Relaxed structures from a DFT study of these cases:
- an O vacancy with added 2 H near the interface of amorphous Al2O3 on β-Ga2O3(-201)
- an O vacancy near the interface of amorphous Al2O3 on β-Ga2O3(-201)

They can include metastable forms and reference structures, such as a clean host or a free molecule. Learned potentials proposed many of the starting structures, and made any amorphous part.

A periodic cell (Al48Ga60H2O161), relaxed in r2SCAN:
271
Lattice="10.5862 0 0 0.3246 10.5813 0 0 0 25.3893" pbc="T T T"
Al 0.465 9.924 0.038
Ga 5.968 8.68 0.133
Ga 3.688 6.645 0.236
Ga 7.834 0.145 0.429
Ga 9.883 2.244 0.354
Ga 1.704 4.221 0.454
O 3.399 4.84 0.786
O 5.458 6.936 0.764
O 0.418 5.505 1.049
O 7.621 9.063 1.002
O 0.998 2.647 1.054
O 6.211 4.013 1.133
O 8.398 6.128 1.144
O 4.766 9.953 1.079
O 9.593 0.468 1.166
O 6.655 1.438 1.228
O 3.89 1.907 1.22
O 2.606 7.697 1.255
O 10.496 8.493 1.29
O 1.851 10.425 1.297
O 8.81 3.389 1.374
Ga 6.467 5.879 2.015
Ga 4.351 3.757 2.082
Ga 2.083 1.596 2.23
Ga 1.047 7.185 2.244
Ga 8.698 8.021 2.184
Ga 3.214 9.27 2.166
Ga 5.067 0.791 2.42
Ga 7.277 2.898 2.473
Ga 9.385 4.946 2.479
Ga 10.849 10.111 2.634
O 2.763 3.214 3.13
O 4.945 5.307 3.103
O 7.127 7.36 3.132
O 9.906 6.715 3.241
O 3.321 0.38 3.284
O 5.513 2.521 3.316
O 7.67 4.635 3.34
O 2.086 6.025 3.405
O 4.297 8.181 3.393
O 1.501 8.828 3.394
O 9.261 9.447 3.437
O 0.634 1.077 3.473
O 10.533 3.92 3.545
O 6.468 10.249 3.48
O 8.336 1.76 3.574
Ga 3.796 6.49 3.958
Ga 5.994 8.53 4.012
Ga 1.669 4.357 4.068
Ga 7.798 0.101 4.156
Ga 10.016 2.263 4.154
Ga 9.761 6.884 5.124
Ga 3.202 0.525 5.15
Ga 5.387 2.652 5.184
Ga 7.566 4.771 5.198
Ga 1.391 8.954 5.243
O 4.906 0.961 5.71
O 7.084 3.083 5.747
O 9.273 5.207 5.72
O 0.857 7.279 5.737
O 3.075 9.437 5.748
O 4.227 3.847 5.921
O 1.494 4.49 5.93
O 6.413 5.97 5.926
O 3.669 6.612 5.86
O 8.616 8.063 5.936
O 5.868 8.72 5.892
O 7.696 0.268 5.994
O 2.067 1.72 5.955
O 9.876 2.392 5.998
O 10.803 10.171 5.973
Ga 4.859 5.387 6.922
Ga 7.061 7.495 6.939
Ga 4.106 8.358 6.937
Ga 0.515 1.135 6.979
Ga 8.115 2.03 7.014
Ga 2.688 3.256 6.959
Ga 10.298 4.146 6.984
Ga 1.907 6.237 6.953
Ga 9.244 9.591 6.975
Ga 6.262 10.489 6.971
O 9.33 0.777 8.01
O 6.561 1.443 8.023
O 0.93 2.9 7.994
O 8.747 3.569 8.03
O 3.115 5.022 7.977
O 0.362 5.657 8.019
O 5.289 7.128 7.963
O 2.54 7.78 7.969
O 7.473 9.234 7.983
O 4.729 9.892 7.994
O 1.537 0.085 8.249
O 3.718 2.207 8.223
O 5.886 4.338 8.217
O 8.081 6.444 8.225
O 10.268 8.543 8.241
Ga 3.249 0.513 8.763
Ga 5.409 2.654 8.777
Ga 7.581 4.769 8.782
Ga 9.785 6.856 8.782
Ga 1.391 8.965 8.774
Ga 0.809 3.047 9.838
Ga 2.981 5.162 9.831
Ga 5.17 7.272 9.812
Ga 7.36 9.373 9.83
Ga 9.216 0.907 9.854
O 0.298 1.391 10.485
O 2.49 3.495 10.458
O 4.66 5.618 10.458
O 6.848 7.712 10.454
O 9.029 9.827 10.477
O 3.135 0.66 10.649
O 4.011 8.451 10.626
O 6.209 10.571 10.644
O 8.077 2.096 10.701
O 5.305 2.787 10.665
O 10.241 4.222 10.682
O 7.477 4.897 10.675
O 1.836 6.348 10.677
O 9.665 6.993 10.673
O 1.252 9.109 10.658
Ga 1.366 0.285 11.632
Ga 6.491 1.525 11.634
Ga 8.68 3.662 11.646
Ga 2.467 7.883 11.646
Ga 4.65 9.985 11.604
Ga 3.55 2.42 11.664
Ga 5.697 4.548 11.66
Ga 0.279 5.774 11.658
Ga 7.89 6.639 11.666
Ga 10.096 8.746 11.672
O 4.765 1.197 12.744
O 2.014 1.803 12.701
O 6.919 3.312 12.737
O 4.166 3.957 12.726
O 6.349 6.053 12.745
O 8.553 8.143 12.721
O 2.884 9.621 12.678
O 10.716 10.303 12.696
O 9.107 5.42 12.775
O 0.682 7.552 12.805
O 7.498 0.489 12.939
O 1.283 4.722 12.911
O 5.666 8.938 12.875
O 9.651 2.684 13.022
O 3.452 6.875 12.977
Ga 9.22 0.934 13.363
Ga 0.839 3.019 13.357
Ga 2.979 5.168 13.445
Ga 5.168 7.269 13.441
Ga 7.375 9.347 13.369
Al 2.799 9.734 14.425
Al 4.697 1.22 14.516
Al 6.698 3.454 14.455
Al 9.105 5.659 14.515
Al 0.565 7.676 14.59
H 8.309 4.094 14.983
O 4.439 10.185 14.974
O 6.32 1.825 15.094
O 10.724 6.013 15.14
O 1.319 0.248 15.198
O 0.827 2.897 15.241
O 2.158 8.254 15.175
O 9.116 1.046 15.255
O 5.627 4.599 15.281
O 2.861 5.081 15.278
O 5.301 7.398 15.32
O 7.272 9.47 15.256
O 3.597 2.341 15.386
O 7.986 6.716 15.359
O 9.982 8.786 15.439
Al 1.997 1.704 15.984
Al 6.399 6.149 15.99
Al 7.262 0.556 16.051
Al 4.039 3.957 16.131
Al 5.529 9.047 16.152
Al 10.569 10.362 16.166
Al 9.929 2.655 16.267
Al 1.373 5.196 16.439
Al 8.453 8.28 16.425
O 5.641 0.111 17.046
Al 2.349 8.304 16.968
O 8.182 2.563 17.089
O 0.107 1.344 17.213
O 10.492 4.182 17.181
O 6.729 8.056 17.348
O 3.949 9.042 17.269
O 8.641 10.306 17.291
O 2.636 4.175 17.44
O 6.96 5.289 17.43
O 1.508 6.788 17.354
O 1.05 9.452 17.472
O 2.632 1.035 17.556
O 5.091 3.579 17.714
O 9.32 7.231 17.717
Al 4.106 0.119 17.92
H 8.592 2.184 17.888
Al 6.906 3.566 18.204
Al 1.122 0.404 18.317
Al 8.254 5.983 18.404
Al 0.351 7.459 18.713
Al 3.771 4.126 18.759
Al 7.705 0.398 18.916
Al 10.242 4.145 18.944
O 8.482 4.293 19.037
O 6.654 1.905 19.064
Al 6.576 8.214 19.138
O 10.707 5.776 19.561
O 2.075 7.914 19.624
O 4.399 0.433 19.654
O 4.136 5.58 19.66
O 7.472 6.791 19.75
O 4.881 8.332 19.711
O 0.461 2.879 19.847
O 7.496 9.551 19.779
O 9.104 0.692 19.877
O 10.28 8.595 19.938
O 1.159 0.168 19.979
O 3.466 2.916 19.998
Al 5.218 2.067 20.239
Al 3.566 7.181 20.151
Al 1.926 3.06 20.842
Al 4.413 9.714 20.809
Al 10.502 1.267 20.915
O 5.829 3.73 20.856
Al 1.214 9.098 20.893
Al 9.052 9.564 20.941
Al 5.028 5.296 21.322
Al 0.326 5.83 21.325
Al 7.984 6.484 21.434
O 1.665 4.663 21.662
O 9.245 5.231 21.828
O 4.082 6.847 21.811
O 2.917 9.418 21.767
O 5.434 1.477 21.923
O 10.588 10.232 21.919
O 1.55 1.813 21.961
O 0.907 7.342 22
O 8.65 8.014 21.963
O 6.394 6.224 22.078
O 5.559 9.307 22.068
O 9.484 2.2 22.214
O 8.144 10.555 22.303
Al 6.164 0.064 22.746
Al 5.619 3.114 22.747
O 4.287 4.356 22.693
Al 5.479 7.64 22.846
Al 8.895 3.721 22.895
Al 9.25 0.649 23.241
Al 2.663 4.749 23.171
O 7.191 3.692 23.452
Al 3.104 9.409 23.573
Al 1.736 1.714 23.692
Al 0.99 7.362 23.748
Al 8.628 8.259 23.729
O 6.913 7.945 23.991
O 3.062 0.531 24.085
O 2.073 3.4 24.139
O 2.215 6.133 24.184
O 9.878 7.014 24.237
O 4.271 8.166 24.175
O 1.521 8.954 24.247
O 0.232 1.017 24.345
O 5.28 2.397 24.376
O 9.763 4.136 24.382
O 9.416 9.716 24.392
O 6.197 10.487 24.483
O 8.263 1.659 24.648
Al 4.497 0.957 25.15
Al 6.82 2.866 25.148
Al 9.595 5.628 25.301

A periodic cell (Al48Ga60H2O161, charge +2), relaxed in r2SCAN:
271
Lattice="10.5862 0 0 0.3246 10.5813 0 0 0 25.3893" pbc="T T T"
Al 0.47 9.929 0.036
Ga 5.978 8.675 0.133
Ga 3.689 6.651 0.225
Ga 7.836 0.139 0.426
Ga 9.889 2.252 0.353
Ga 1.698 4.232 0.441
O 3.384 4.851 0.833
O 5.454 6.939 0.799
O 7.609 9.074 1.049
O 0.992 2.672 1.096
O 0.406 5.51 1.08
O 4.769 9.949 1.107
O 9.597 0.467 1.189
O 3.889 1.911 1.239
O 6.213 4.014 1.157
O 8.395 6.13 1.165
O 6.657 1.429 1.266
O 2.616 7.684 1.288
O 10.492 8.486 1.315
O 1.853 10.426 1.32
O 8.823 3.382 1.414
Ga 6.466 5.875 2.019
Ga 4.347 3.755 2.087
Ga 2.084 1.598 2.23
Ga 1.042 7.177 2.238
Ga 8.697 8.017 2.185
Ga 3.218 9.272 2.158
Ga 5.073 0.79 2.413
Ga 7.276 2.893 2.474
Ga 9.391 4.939 2.475
Ga 10.847 10.107 2.632
O 4.948 5.301 3.138
O 2.774 3.198 3.183
O 7.129 7.351 3.166
O 3.319 0.383 3.296
O 5.511 2.523 3.333
O 9.897 6.707 3.262
O 7.671 4.633 3.355
O 2.066 6.028 3.438
O 4.281 8.191 3.424
O 1.49 8.822 3.408
O 0.638 1.068 3.504
O 9.267 9.438 3.468
O 6.452 10.259 3.517
O 8.325 1.772 3.61
O 10.518 3.93 3.591
Ga 3.782 6.492 3.936
Ga 5.988 8.533 3.992
Ga 7.797 0.101 4.14
Ga 10.013 2.258 4.146
Ga 1.663 4.351 4.068
Ga 3.175 0.533 5.14
Ga 9.747 6.88 5.12
Ga 5.37 2.656 5.18
Ga 7.555 4.771 5.191
Ga 1.371 8.951 5.236
O 4.87 0.977 5.728
O 7.057 3.098 5.773
O 9.247 5.218 5.757
O 0.828 7.288 5.769
O 3.043 9.454 5.768
O 4.214 3.84 5.948
O 1.48 4.487 5.944
O 6.407 5.959 5.949
O 3.647 6.609 5.856
O 8.604 8.052 5.949
O 5.849 8.718 5.886
O 7.681 0.271 5.986
O 2.054 1.717 5.987
O 9.865 2.391 6.004
O 10.792 10.163 5.992
Ga 4.837 5.388 6.916
Ga 1.892 6.233 6.945
Ga 7.039 7.499 6.929
Ga 4.085 8.357 6.904
Ga 6.238 10.491 6.936
Ga 0.497 1.131 6.981
Ga 8.098 2.024 6.994
Ga 2.672 3.254 6.974
Ga 10.289 4.139 6.973
Ga 9.226 9.588 6.96
O 5.248 7.128 7.937
O 9.308 0.771 7.997
O 6.542 1.438 8.016
O 0.902 2.906 8.013
O 8.737 3.559 8.041
O 3.09 5.026 7.983
O 0.347 5.646 8.038
O 2.528 7.774 7.977
O 7.448 9.248 7.952
O 4.713 9.886 7.993
O 3.699 2.207 8.242
O 5.864 4.338 8.226
O 8.056 6.455 8.237
O 10.248 8.54 8.245
O 1.514 0.082 8.26
Ga 7.562 4.77 8.735
Ga 3.23 0.507 8.756
Ga 5.395 2.648 8.772
Ga 9.769 6.854 8.767
Ga 1.375 8.96 8.764
Ga 9.187 0.879 9.829
Ga 2.945 5.17 9.831
Ga 5.05 7.304 9.764
Ga 7.285 9.445 9.776
Ga 0.758 3.065 9.852
O 6.741 7.777 10.323
O 2.44 3.513 10.443
O 4.628 5.632 10.422
O 8.973 9.809 10.425
O 0.24 1.408 10.467
O 5.801 0.025 10.591
O 3.08 0.669 10.636
O 7.991 2.06 10.61
O 3.936 8.479 10.609
O 1.206 9.108 10.643
O 5.279 2.809 10.656
O 10.187 4.24 10.736
O 7.492 4.909 10.65
O 1.802 6.365 10.668
O 9.608 6.968 10.669
Ga 8.606 3.553 11.546
Ga 7.731 6.708 11.451
Ga 1.325 0.303 11.63
Ga 6.422 1.513 11.633
Ga 10.065 8.771 11.639
Ga 4.599 10 11.617
Ga 3.493 2.434 11.658
Ga 5.648 4.556 11.661
Ga 0.285 5.793 11.681
Ga 2.426 7.901 11.675
O 6.319 6.105 12.626
O 8.478 8.138 12.626
O 10.659 10.328 12.629
O 4.707 1.198 12.707
O 1.939 1.84 12.656
O 6.929 3.358 12.713
O 4.121 3.972 12.685
O 2.847 9.632 12.676
O 7.493 0.466 12.843
O 0.668 7.576 12.808
O 5.672 8.932 12.807
O 1.263 4.721 12.912
O 9.59 2.711 12.967
O 9.194 5.741 13.017
O 3.446 6.863 12.954
H 9.033 6.746 13.054
Ga 9.186 0.945 13.367
Ga 0.779 3.03 13.404
Ga 5.155 7.287 13.442
Ga 7.348 9.363 13.416
Ga 2.959 5.168 13.478
Al 2.804 9.73 14.446
Al 4.659 1.22 14.508
Al 6.729 3.445 14.473
Al 0.606 7.662 14.634
Al 9.171 5.591 14.823
H 8.375 4.096 14.949
O 4.455 10.167 14.923
O 6.284 1.807 14.961
O 1.313 0.243 15.17
O 9.129 0.985 15.211
O 0.717 2.874 15.245
O 5.65 4.621 15.227
O 0.233 6.002 15.216
O 2.199 8.237 15.186
O 2.881 5.06 15.289
O 5.337 7.427 15.287
O 7.284 9.524 15.255
O 3.54 2.334 15.355
O 8.009 6.754 15.384
O 10 8.761 15.417
Al 1.92 1.706 16.012
Al 6.416 6.178 16
Al 7.309 0.73 16.109
Al 4.061 3.921 16.131
Al 5.566 9.097 16.154
Al 10.566 10.337 16.17
Al 9.791 2.602 16.37
Al 1.411 5.179 16.504
Al 8.465 8.351 16.483
O 8.006 2.478 16.848
O 5.645 0.179 17.013
Al 2.387 8.303 17.003
O 0.131 1.319 17.197
O 10.47 4.162 17.188
O 6.732 8.084 17.344
O 3.984 9.069 17.259
O 8.692 10.267 17.262
O 6.997 5.271 17.384
O 1.552 6.78 17.385
O 2.661 4.156 17.453
O 1.069 9.441 17.465
O 2.631 1.034 17.555
O 5.121 3.552 17.658
O 9.332 7.218 17.723
Al 4.129 0.155 17.929
Al 7.013 3.444 18.062
Al 1.132 0.387 18.331
Al 8.257 5.952 18.407
Al 0.366 7.433 18.729
Al 3.836 4.109 18.751
Al 7.802 0.46 18.896
Al 10.235 4.1 18.958
O 8.485 4.246 18.993
O 6.686 1.898 19.076
Al 6.61 8.238 19.145
O 10.71 5.745 19.563
O 2.111 7.898 19.633
O 4.426 0.431 19.665
O 4.189 5.563 19.664
O 7.487 6.787 19.743
O 4.913 8.331 19.722
O 7.548 9.583 19.743
O 9.167 0.66 19.916
O 0.495 2.855 19.852
O 10.315 8.579 19.948
O 1.203 0.147 19.993
O 3.515 2.911 19.997
Al 3.608 7.165 20.152
Al 5.275 2.056 20.26
Al 1.969 3.05 20.831
Al 4.432 9.712 20.816
Al 10.552 1.254 20.936
O 5.851 3.705 20.933
Al 1.247 9.082 20.9
Al 9.082 9.57 20.924
Al 5.054 5.28 21.342
Al 0.345 5.81 21.324
Al 8.002 6.476 21.426
O 1.688 4.648 21.665
O 9.262 5.219 21.839
O 4.101 6.835 21.822
O 2.938 9.406 21.785
O 10.624 10.219 21.949
O 5.45 1.456 21.952
O 1.586 1.81 21.965
O 0.928 7.318 22.01
O 8.666 8.009 21.952
O 6.42 6.22 22.091
O 5.57 9.297 22.089
O 9.514 2.193 22.242
O 8.166 10.531 22.328
O 4.304 4.365 22.736
Al 6.182 0.049 22.759
Al 5.632 3.11 22.755
Al 5.497 7.625 22.847
Al 8.91 3.717 22.907
Al 9.272 0.637 23.239
Al 2.674 4.744 23.173
O 7.208 3.69 23.484
Al 3.117 9.398 23.58
Al 1.751 1.709 23.693
Al 8.639 8.27 23.707
Al 0.997 7.356 23.751
O 6.93 7.944 24.009
O 3.069 0.521 24.108
O 2.077 3.397 24.156
O 2.213 6.116 24.218
O 9.884 7.021 24.249
O 4.282 8.147 24.201
O 1.537 8.941 24.274
O 0.248 1.018 24.371
O 5.287 2.401 24.399
O 9.769 4.129 24.418
O 9.421 9.715 24.419
O 6.213 10.484 24.51
O 8.269 1.661 24.681
Al 4.502 0.963 25.149
Al 6.829 2.874 25.145
Al 9.59 5.641 25.304

A periodic cell (Al48Ga60H2O161, charge +2), relaxed in r2SCAN:
271
Lattice="10.5862 0 0 0.3246 10.5813 0 0 0 25.3893" pbc="T T T"
Al 0.467 9.935 0.035
Ga 5.975 8.678 0.137
Ga 3.691 6.648 0.23
Ga 7.835 0.142 0.424
Ga 9.887 2.251 0.35
Ga 1.7 4.225 0.457
O 3.389 4.848 0.825
O 5.457 6.937 0.791
O 7.615 9.072 1.037
O 0.99 2.663 1.093
O 0.405 5.506 1.074
O 4.772 9.95 1.102
O 9.597 0.469 1.181
O 3.892 1.907 1.237
O 6.213 4.013 1.154
O 8.393 6.128 1.162
O 6.661 1.432 1.257
O 2.616 7.688 1.28
O 10.496 8.49 1.306
O 1.857 10.427 1.311
O 8.823 3.386 1.402
Ga 6.472 5.876 2.017
Ga 4.354 3.754 2.084
Ga 2.09 1.594 2.228
Ga 1.047 7.181 2.238
Ga 8.702 8.018 2.183
Ga 3.22 9.271 2.16
Ga 5.078 0.789 2.412
Ga 7.283 2.895 2.472
Ga 9.395 4.942 2.474
Ga 10.854 10.108 2.628
O 4.954 5.3 3.13
O 2.778 3.202 3.166
O 7.135 7.353 3.157
O 3.329 0.378 3.292
O 5.519 2.52 3.327
O 7.678 4.633 3.349
O 9.907 6.712 3.252
O 2.08 6.029 3.425
O 4.294 8.187 3.415
O 1.503 8.826 3.399
O 0.646 1.068 3.492
O 9.273 9.441 3.454
O 6.463 10.256 3.508
O 8.336 1.769 3.599
O 10.53 3.928 3.571
Ga 3.795 6.492 3.937
Ga 5.998 8.532 3.996
Ga 7.807 0.099 4.138
Ga 10.025 2.259 4.136
Ga 1.671 4.353 4.057
Ga 3.206 0.519 5.139
Ga 9.766 6.883 5.116
Ga 5.392 2.648 5.176
Ga 7.575 4.77 5.189
Ga 1.396 8.951 5.232
O 4.899 0.967 5.725
O 9.273 5.214 5.731
O 0.855 7.284 5.744
O 7.08 3.092 5.758
O 3.073 9.439 5.758
O 4.237 3.835 5.937
O 1.504 4.486 5.928
O 6.424 5.959 5.939
O 3.673 6.605 5.855
O 8.621 8.062 5.926
O 5.869 8.713 5.886
O 7.701 0.266 5.983
O 2.078 1.71 5.96
O 9.895 2.391 5.989
O 10.81 10.165 5.967
Ga 2.69 3.248 6.948
Ga 4.859 5.386 6.909
Ga 1.911 6.235 6.935
Ga 7.066 7.499 6.921
Ga 4.109 8.351 6.919
Ga 6.268 10.482 6.948
Ga 0.522 1.127 6.961
Ga 8.127 2.022 6.983
Ga 10.315 4.142 6.966
Ga 9.251 9.587 6.953
O 9.341 0.775 7.979
O 6.568 1.44 8.004
O 0.951 2.902 7.996
O 8.759 3.563 7.998
O 3.115 5.02 7.971
O 0.37 5.656 8.006
O 5.284 7.124 7.955
O 2.547 7.771 7.964
O 7.473 9.237 7.963
O 4.737 9.883 7.985
O 1.541 0.07 8.228
O 3.71 2.199 8.221
O 5.881 4.337 8.213
O 8.094 6.452 8.191
O 10.275 8.537 8.216
Ga 3.248 0.498 8.736
Ga 5.406 2.644 8.734
Ga 7.593 4.773 8.701
Ga 9.794 6.855 8.761
Ga 1.393 8.956 8.756
Ga 9.238 0.899 9.815
Ga 0.856 3.039 9.84
Ga 2.979 5.172 9.809
Ga 5.16 7.29 9.796
Ga 7.355 9.386 9.805
O 0.318 1.38 10.43
O 4.651 5.624 10.438
O 6.847 7.717 10.397
O 9.032 9.826 10.415
O 2.538 3.51 10.48
O 5.863 0.005 10.585
O 3.119 0.646 10.615
O 8.08 2.107 10.588
O 5.284 2.789 10.626
O 10.293 4.237 10.625
O 7.511 4.908 10.578
O 1.851 6.363 10.642
O 9.678 6.994 10.639
O 4.001 8.453 10.607
O 1.247 9.095 10.628
Ga 5.793 4.565 11.49
Ga 1.347 0.288 11.622
Ga 6.52 1.522 11.559
Ga 3.552 2.361 11.641
Ga 8.716 3.64 11.562
Ga 7.894 6.682 11.633
Ga 10.088 8.748 11.636
Ga 4.642 9.989 11.596
Ga 0.326 5.778 11.65
Ga 2.464 7.883 11.651
O 6.942 3.317 12.597
O 9.121 5.383 12.593
O 2.845 9.607 12.648
O 10.693 10.306 12.635
O 4.696 1.159 12.709
O 1.989 1.837 12.656
O 6.355 6.052 12.659
O 8.529 8.183 12.652
O 7.51 0.493 12.823
O 0.668 7.523 12.778
O 5.683 8.93 12.804
O 9.689 2.668 12.897
O 4.382 3.886 12.907
O 1.378 4.712 12.879
O 3.493 6.831 12.94
Ga 9.211 0.954 13.321
Ga 0.827 3.049 13.409
Ga 5.199 7.278 13.423
Ga 7.368 9.386 13.361
Ga 3.049 5.146 13.495
H 9.022 5.365 13.555
Al 5.94 3.432 14.015
Al 2.702 9.725 14.405
Al 4.557 1.127 14.529
Al 0.493 7.664 14.576
O 6.127 1.867 14.88
O 4.362 10.087 14.908
O 1.248 0.274 15.14
O 9.073 1.048 15.165
O 2.094 8.253 15.161
O 7.219 9.559 15.21
O 0.729 2.95 15.252
H 8.903 4.189 15.319
O 5.572 4.609 15.25
O 2.932 5.067 15.306
O 0.297 6.053 15.282
O 5.393 7.401 15.281
O 3.49 2.317 15.376
O 8.076 6.727 15.446
O 9.93 8.79 15.416
Al 6.461 6.079 15.886
Al 7.231 0.834 16.049
Al 1.83 1.724 16.021
Al 9.395 5.671 16.143
Al 5.507 9.09 16.143
Al 9.661 2.705 16.184
Al 4.038 3.89 16.191
Al 10.475 10.392 16.166
Al 8.326 8.448 16.342
Al 1.529 5.259 16.484
O 5.557 0.228 16.945
O 7.944 2.405 16.9
Al 2.314 8.382 16.959
O 0.069 1.429 17.143
O 10.413 4.356 17.193
O 8.647 10.285 17.201
O 7.032 5.231 17.345
O 3.933 9.084 17.258
O 1.6 6.822 17.435
O 6.739 8.172 17.366
O 1.01 9.518 17.439
O 2.65 4.186 17.487
O 2.561 1.066 17.561
O 9.356 6.874 17.641
O 5.099 3.557 17.7
Al 4.062 0.182 17.911
Al 6.971 3.39 18.054
Al 1.03 0.465 18.322
Al 8.125 5.901 18.532
Al 7.804 0.491 18.846
Al 3.821 4.13 18.792
Al 0.44 7.346 18.81
Al 10.213 4.107 18.974
O 8.45 4.216 19.042
O 6.652 1.887 19.099
Al 6.578 8.306 19.148
O 4.391 0.447 19.65
O 10.748 5.705 19.625
O 4.189 5.583 19.684
O 2.079 7.881 19.695
O 4.883 8.359 19.723
O 7.545 9.626 19.732
O 0.494 2.848 19.827
O 7.44 6.848 19.787
O 9.182 0.667 19.863
O 10.273 8.542 19.907
O 1.181 0.143 19.974
O 3.493 2.924 20.019
Al 3.602 7.183 20.172
Al 5.248 2.057 20.267
Al 1.946 3.052 20.843
Al 4.402 9.741 20.818
Al 10.541 1.25 20.928
O 5.829 3.712 20.94
Al 1.219 9.09 20.895
Al 9.058 9.582 20.903
Al 5.04 5.289 21.366
Al 0.331 5.794 21.382
Al 7.983 6.503 21.474
O 1.67 4.633 21.702
O 4.093 6.847 21.837
O 2.915 9.419 21.787
O 9.231 5.228 21.853
O 10.597 10.211 21.921
O 5.416 1.458 21.956
O 1.563 1.802 21.963
O 0.895 7.319 22.031
O 8.655 8.034 21.963
O 6.404 6.222 22.117
O 5.555 9.306 22.079
O 9.501 2.195 22.224
O 8.152 10.559 22.305
Al 6.171 0.055 22.754
Al 5.616 3.11 22.762
O 4.296 4.372 22.755
Al 8.89 3.709 22.909
Al 5.481 7.641 22.856
Al 9.255 0.644 23.234
Al 2.667 4.738 23.199
O 7.193 3.687 23.483
Al 3.106 9.402 23.582
Al 1.744 1.706 23.693
Al 8.634 8.274 23.723
Al 0.988 7.359 23.77
O 6.922 7.954 24.006
O 3.063 0.523 24.106
O 2.074 3.387 24.168
O 2.207 6.12 24.224
O 4.274 8.158 24.204
O 9.871 7.021 24.256
O 1.527 8.947 24.273
O 0.238 1.017 24.358
O 5.278 2.399 24.401
O 9.765 4.128 24.405
O 9.415 9.724 24.409
O 6.21 10.487 24.504
O 8.267 1.664 24.671
Al 4.497 0.959 25.15
Al 6.821 2.869 25.148
Al 9.585 5.631 25.305
